Relaxed structures from a DFT study of the reaction H2(g) + Cl* → H* + HCl(g) (exchange with a surface group; the two bonds swap partners) at a surface Si atom on Cl-covered Si(111)

They can include metastable forms and reference structures, such as a clean host or a free molecule. Learned potentials proposed many of the starting structures, and made any amorphous part.

A slab (Cl9H11Si72), relaxed in r2SCAN+rVV10 with the first 27 atoms held:
92
Lattice="11.5311 0 0 -5.7655 9.9862 0 0 0 27.5" pbc="T T F"
H 0 0 6
H 3.844 0 6
H 7.687 0 6
H -1.922 3.329 6
H 1.922 3.329 6
H 5.765 3.329 6
H -3.844 6.657 6
H 0 6.657 6
H 3.844 6.657 6
Si 0 0 7.49
Si 3.844 0 7.49
Si 7.687 0 7.49
Si -1.922 3.329 7.49
Si 1.922 3.329 7.49
Si 5.765 3.329 7.49
Si -3.844 6.657 7.49
Si 0 6.657 7.49
Si 3.844 6.657 7.49
Si 0 2.219 8.275
Si 3.844 2.219 8.275
Si 7.687 2.219 8.275
Si -1.922 5.548 8.275
Si 1.922 5.548 8.275
Si 5.766 5.548 8.275
Si -3.844 8.877 8.275
Si 0 8.877 8.275
Si 3.844 8.877 8.275
Si 0 2.219 10.624
Si 3.844 2.219 10.624
Si 7.688 2.219 10.624
Si -1.921 5.548 10.624
Si 1.922 5.548 10.624
Si 5.766 5.548 10.624
Si -3.843 8.877 10.624
Si 0 8.877 10.624
Si 3.844 8.877 10.624
Si 1.923 1.109 11.409
Si 5.767 1.109 11.409
Si 9.61 1.109 11.409
Si 0.001 4.438 11.409
Si 3.845 4.438 11.409
Si 7.688 4.438 11.409
Si -1.921 7.767 11.409
Si 1.923 7.767 11.409
Si 5.767 7.767 11.409
Si 1.924 1.109 13.762
Si 5.767 1.109 13.762
Si 9.611 1.109 13.762
Si 0.002 4.438 13.762
Si 3.846 4.438 13.762
Si 7.689 4.438 13.762
Si -1.92 7.767 13.762
Si 1.924 7.767 13.762
Si 5.767 7.767 13.762
Si 0.002 -0.001 14.548
Si 3.846 -0.001 14.548
Si 7.69 -0.001 14.548
Si -1.92 3.328 14.548
Si 1.924 3.328 14.547
Si 5.768 3.328 14.548
Si -3.841 6.657 14.548
Si 0.002 6.657 14.547
Si 3.846 6.657 14.548
Si 0.002 -0.001 16.904
Si 3.846 0 16.904
Si 7.69 0 16.904
Si -1.919 3.328 16.903
Si 1.924 3.329 16.903
Si 5.768 3.328 16.904
Si -3.841 6.657 16.904
Si 0.002 6.657 16.903
Si 3.847 6.657 16.904
Si 0.003 2.218 17.674
Si 3.846 2.219 17.675
Si 7.69 2.219 17.675
Si -1.919 5.547 17.674
Si 1.925 5.548 17.673
Si 5.768 5.547 17.674
Si -3.841 8.876 17.674
Si 0.003 8.876 17.674
Si 3.846 8.876 17.675
Cl 0.002 2.219 19.736
Cl 3.846 2.219 19.737
Cl 7.691 2.218 19.736
Cl -1.917 5.544 19.736
Cl 1.924 5.546 19.735
Cl 5.769 5.547 19.736
Cl -3.84 8.875 19.737
Cl 0.004 8.875 19.737
Cl 3.847 8.875 19.737
H 0.342 4.224 22.587
H -0.025 4.869 22.594

A slab (Cl8H10Si72), relaxed in r2SCAN+rVV10 with the first 27 atoms held:
90
Lattice="11.5311 0 0 -5.7655 9.9862 0 0 0 27.5" pbc="T T F"
H 0 0 6
H 3.844 0 6
H 7.687 0 6
H -1.922 3.329 6
H 1.922 3.329 6
H 5.765 3.329 6
H -3.844 6.657 6
H 0 6.657 6
H 3.844 6.657 6
Si 0 0 7.49
Si 3.844 0 7.49
Si 7.687 0 7.49
Si -1.922 3.329 7.49
Si 1.922 3.329 7.49
Si 5.765 3.329 7.49
Si -3.844 6.657 7.49
Si 0 6.657 7.49
Si 3.844 6.657 7.49
Si 0 2.219 8.275
Si 3.844 2.219 8.275
Si 7.687 2.219 8.275
Si -1.922 5.548 8.275
Si 1.922 5.548 8.275
Si 5.766 5.548 8.275
Si -3.844 8.877 8.275
Si 0 8.877 8.275
Si 3.844 8.877 8.275
Si 0.001 2.219 10.624
Si 3.844 2.219 10.624
Si 7.688 2.219 10.624
Si -1.922 5.548 10.624
Si 1.922 5.548 10.623
Si 5.766 5.548 10.624
Si -3.843 8.876 10.625
Si 0 8.876 10.624
Si 3.845 8.876 10.624
Si 1.923 1.108 11.412
Si 5.766 1.109 11.409
Si 9.611 1.109 11.409
Si 0.001 4.438 11.408
Si 3.845 4.438 11.408
Si 7.688 4.438 11.409
Si -1.921 7.767 11.412
Si 1.923 7.767 11.408
Si 5.767 7.767 11.412
Si 1.923 1.109 13.765
Si 5.766 1.108 13.762
Si 9.611 1.108 13.762
Si 0.002 4.438 13.759
Si 3.845 4.438 13.759
Si 7.689 4.438 13.762
Si -1.92 7.766 13.765
Si 1.923 7.765 13.759
Si 5.767 7.766 13.765
Si -1.92 3.328 14.545
Si 1.924 3.329 14.547
Si 5.767 3.328 14.545
Si 0.003 6.656 14.547
Si 3.845 6.656 14.547
Si 1.924 9.984 14.545
Si -3.842 6.656 14.552
Si -5.764 9.985 14.552
Si -1.92 9.985 14.552
Si -1.92 3.327 16.901
Si 1.924 3.339 16.901
Si 5.767 3.328 16.901
Si 0.012 6.65 16.9
Si 3.835 6.65 16.901
Si -3.842 6.655 16.911
Si -5.764 9.985 16.91
Si -1.919 9.985 16.91
Si 1.924 9.985 16.901
Si 0.007 2.222 17.668
Si 3.842 2.223 17.668
Si 7.689 2.217 17.67
Si -1.913 5.547 17.668
Si 1.924 5.546 17.702
Si 5.761 5.548 17.668
Si -3.841 8.875 17.678
Si 0.005 8.868 17.668
Si 3.844 8.868 17.668
H 1.924 5.546 19.191
Cl 7.691 2.217 19.733
Cl 0.021 2.251 19.732
Cl 3.83 2.25 19.733
Cl -1.881 5.545 19.733
Cl 5.732 5.544 19.733
Cl 0.023 8.843 19.733
Cl 3.826 8.842 19.733
Cl -3.84 8.874 19.741
